Relaxed structures from a DFT study of CH3NC adsorbed on Ru(0001)

They can include metastable forms and reference structures, such as a clean host or a free molecule. Learned potentials proposed many of the starting structures, and made any amorphous part.

A slab (C2H3NRu64), relaxed in rev-vdW-DF2 with the first 32 atoms held:
70
Lattice="10.8425 0 0 -5.4212 9.3898 0 0 0 25" pbc="T T F"
Ru 0 1.565 6
Ru 2.711 1.565 6
Ru 5.421 1.565 6
Ru 8.132 1.565 6
Ru -1.355 3.912 6
Ru 1.355 3.912 6
Ru 4.066 3.912 6
Ru 6.777 3.912 6
Ru -2.711 6.26 6
Ru 0 6.26 6
Ru 2.711 6.26 6
Ru 5.421 6.26 6
Ru -4.066 8.607 6
Ru -1.355 8.607 6
Ru 1.355 8.607 6
Ru 4.066 8.607 6
Ru 1.355 0.783 8.138
Ru 4.066 0.783 8.138
Ru 6.777 0.783 8.138
Ru 9.487 0.783 8.138
Ru 0 3.13 8.138
Ru 2.711 3.13 8.138
Ru 5.421 3.13 8.138
Ru 8.132 3.13 8.138
Ru -1.355 5.477 8.138
Ru 1.355 5.477 8.138
Ru 4.066 5.477 8.138
Ru 6.777 5.477 8.138
Ru -2.711 7.825 8.138
Ru 0 7.825 8.138
Ru 2.711 7.825 8.138
Ru 5.421 7.825 8.138
Ru 5.428 6.248 10.247
Ru 5.429 1.55 10.27
Ru 0.006 1.564 10.267
Ru 2.715 1.56 10.27
Ru 8.14 1.559 10.269
Ru -1.351 3.91 10.267
Ru 1.362 3.909 10.266
Ru 4.074 3.909 10.264
Ru 6.773 3.913 10.272
Ru -2.712 6.256 10.271
Ru 0.008 6.255 10.27
Ru 2.724 6.251 10.269
Ru -4.062 8.61 10.276
Ru -1.346 8.602 10.272
Ru 1.355 8.604 10.27
Ru 4.076 8.606 10.278
Ru 1.37 0.808 12.333
Ru 4.063 0.776 12.329
Ru 6.789 0.778 12.331
Ru 9.478 0.802 12.33
Ru -0.001 3.134 12.331
Ru 2.713 3.132 12.335
Ru 5.419 3.083 12.327
Ru 8.129 3.134 12.332
Ru -1.371 5.474 12.33
Ru 1.379 5.478 12.332
Ru 0.004 7.811 12.333
Ru 2.679 7.844 12.325
Ru -2.671 7.85 12.33
Ru 4.001 5.432 12.403
Ru 6.844 5.442 12.406
Ru 5.43 7.89 12.375
C 5.41 6.197 13.64
N 5.493 7.215 14.444
H 3.53 7.498 15.192
C 4.585 7.563 15.523
H 4.797 8.587 15.852
H 4.737 6.87 16.366

A slab (C2H3NRu64), relaxed in rev-vdW-DF2 with the first 32 atoms held:
70
Lattice="10.8425 0 0 -5.4212 9.3898 0 0 0 25" pbc="T T F"
Ru 0 1.565 6
Ru 2.711 1.565 6
Ru 5.421 1.565 6
Ru 8.132 1.565 6
Ru -1.355 3.912 6
Ru 1.355 3.912 6
Ru 4.066 3.912 6
Ru 6.777 3.912 6
Ru -2.711 6.26 6
Ru 0 6.26 6
Ru 2.711 6.26 6
Ru 5.421 6.26 6
Ru -4.066 8.607 6
Ru -1.355 8.607 6
Ru 1.355 8.607 6
Ru 4.066 8.607 6
Ru 1.355 0.783 8.138
Ru 4.066 0.783 8.138
Ru 6.777 0.783 8.138
Ru 9.487 0.783 8.138
Ru 0 3.13 8.138
Ru 2.711 3.13 8.138
Ru 5.421 3.13 8.138
Ru 8.132 3.13 8.138
Ru -1.355 5.477 8.138
Ru 1.355 5.477 8.138
Ru 4.066 5.477 8.138
Ru 6.777 5.477 8.138
Ru -2.711 7.825 8.138
Ru 0 7.825 8.138
Ru 2.711 7.825 8.138
Ru 5.421 7.825 8.138
Ru 8.139 1.567 10.242
Ru 0.004 1.564 10.282
Ru 2.72 1.557 10.277
Ru 5.426 1.562 10.276
Ru -1.347 3.912 10.261
Ru 1.367 3.908 10.272
Ru 4.068 3.908 10.271
Ru 6.783 3.912 10.261
Ru -2.704 6.257 10.263
Ru 0.008 6.257 10.269
Ru 2.717 6.256 10.278
Ru 5.429 6.257 10.27
Ru -4.06 8.604 10.266
Ru -1.347 8.605 10.265
Ru 1.356 8.612 10.268
Ru 4.076 8.611 10.269
Ru 1.359 0.776 12.331
Ru 4.072 0.774 12.334
Ru 0.043 3.147 12.331
Ru 2.713 3.117 12.333
Ru 5.391 3.144 12.329
Ru -1.355 5.48 12.33
Ru 1.355 5.472 12.329
Ru 4.079 5.472 12.328
Ru 6.781 5.476 12.33
Ru -2.708 7.822 12.329
Ru -0.011 7.806 12.331
Ru 2.711 7.777 12.322
Ru 5.436 7.807 12.328
Ru 6.737 0.725 12.398
Ru 9.531 0.729 12.396
Ru 8.136 3.232 12.394
C 8.144 1.796 13.657
N 8.118 0.589 14.152
C 8.112 0.149 15.544
H 2.658 8.443 15.568
H 9.025 0.504 16.043
H 7.225 0.558 16.051

A slab (C2H3NRu64), relaxed in rev-vdW-DF2 with the first 32 atoms held:
70
Lattice="10.8425 0 0 -5.4212 9.3898 0 0 0 25" pbc="T T F"
Ru 0 1.565 6
Ru 2.711 1.565 6
Ru 5.421 1.565 6
Ru 8.132 1.565 6
Ru -1.355 3.912 6
Ru 1.355 3.912 6
Ru 4.066 3.912 6
Ru 6.777 3.912 6
Ru -2.711 6.26 6
Ru 0 6.26 6
Ru 2.711 6.26 6
Ru 5.421 6.26 6
Ru -4.066 8.607 6
Ru -1.355 8.607 6
Ru 1.355 8.607 6
Ru 4.066 8.607 6
Ru 1.355 0.783 8.138
Ru 4.066 0.783 8.138
Ru 6.777 0.783 8.138
Ru 9.487 0.783 8.138
Ru 0 3.13 8.138
Ru 2.711 3.13 8.138
Ru 5.421 3.13 8.138
Ru 8.132 3.13 8.138
Ru -1.355 5.477 8.138
Ru 1.355 5.477 8.138
Ru 4.066 5.477 8.138
Ru 6.777 5.477 8.138
Ru -2.711 7.825 8.138
Ru 0 7.825 8.138
Ru 2.711 7.825 8.138
Ru 5.421 7.825 8.138
Ru 1.363 3.901 10.246
Ru 0.012 1.568 10.272
Ru 2.711 1.56 10.266
Ru 5.427 1.562 10.268
Ru 8.14 1.563 10.266
Ru -1.342 3.905 10.269
Ru 4.065 3.909 10.27
Ru 6.785 3.907 10.27
Ru -2.708 6.255 10.275
Ru 0.009 6.261 10.277
Ru 2.712 6.26 10.278
Ru 5.432 6.256 10.268
Ru -4.06 8.592 10.27
Ru -1.346 8.6 10.27
Ru 1.361 8.607 10.267
Ru 4.071 8.604 10.269
Ru 1.359 0.735 12.328
Ru 4.065 0.783 12.334
Ru 6.78 0.786 12.331
Ru 9.492 0.786 12.333
Ru 5.402 3.129 12.331
Ru 8.152 3.129 12.331
Ru -1.385 5.501 12.329
Ru 4.108 5.499 12.327
Ru 6.772 5.462 12.333
Ru -2.7 7.821 12.329
Ru -0.008 7.85 12.334
Ru 2.725 7.845 12.329
Ru 5.416 7.82 12.33
Ru -0.066 3.089 12.41
Ru 2.782 3.088 12.399
Ru 1.353 5.543 12.378
C 1.377 3.845 13.636
N 1.286 4.865 14.438
H 3.24 5.124 15.217
C 2.181 5.21 15.53
H 1.977 6.24 15.845
H 2.003 4.527 16.376

A slab (C2H3NRu64), relaxed in rev-vdW-DF2 with the first 32 atoms held:
70
Lattice="10.8425 0 0 -5.4212 9.3898 0 0 0 25" pbc="T T F"
Ru 0 1.565 6
Ru 2.711 1.565 6
Ru 5.421 1.565 6
Ru 8.132 1.565 6
Ru -1.355 3.912 6
Ru 1.355 3.912 6
Ru 4.066 3.912 6
Ru 6.777 3.912 6
Ru -2.711 6.26 6
Ru 0 6.26 6
Ru 2.711 6.26 6
Ru 5.421 6.26 6
Ru -4.066 8.607 6
Ru -1.355 8.607 6
Ru 1.355 8.607 6
Ru 4.066 8.607 6
Ru 1.355 0.783 8.138
Ru 4.066 0.783 8.138
Ru 6.777 0.783 8.138
Ru 9.487 0.783 8.138
Ru 0 3.13 8.138
Ru 2.711 3.13 8.138
Ru 5.421 3.13 8.138
Ru 8.132 3.13 8.138
Ru -1.355 5.477 8.138
Ru 1.355 5.477 8.138
Ru 4.066 5.477 8.138
Ru 6.777 5.477 8.138
Ru -2.711 7.825 8.138
Ru 0 7.825 8.138
Ru 2.711 7.825 8.138
Ru 5.421 7.825 8.138
Ru 0.008 6.249 10.247
Ru 0.006 1.55 10.27
Ru 2.72 1.557 10.27
Ru 5.427 1.564 10.267
Ru 8.137 1.561 10.269
Ru -1.343 3.915 10.272
Ru 1.355 3.907 10.266
Ru 4.071 3.909 10.268
Ru 6.784 3.911 10.266
Ru -2.697 6.252 10.269
Ru 2.709 6.256 10.27
Ru 5.429 6.255 10.27
Ru -4.064 8.602 10.275
Ru -1.347 8.608 10.277
Ru 1.357 8.607 10.278
Ru 4.077 8.603 10.268
Ru 1.365 0.779 12.329
Ru 4.058 0.807 12.334
Ru 6.791 0.802 12.329
Ru 9.481 0.777 12.33
Ru 0.003 3.082 12.328
Ru 2.71 3.13 12.333
Ru 5.425 3.134 12.331
Ru 8.137 3.133 12.333
Ru 4.047 5.476 12.331
Ru 6.797 5.477 12.331
Ru -2.74 7.848 12.329
Ru 2.753 7.846 12.327
Ru 5.417 7.809 12.333
Ru -1.421 5.436 12.409
Ru 1.426 5.436 12.399
Ru -0.002 7.89 12.378
C 0.02 6.193 13.637
N -0.075 7.211 14.439
H 1.87 7.479 15.235
C 0.809 7.558 15.539
H 0.598 8.585 15.857
H 0.627 6.871 16.381
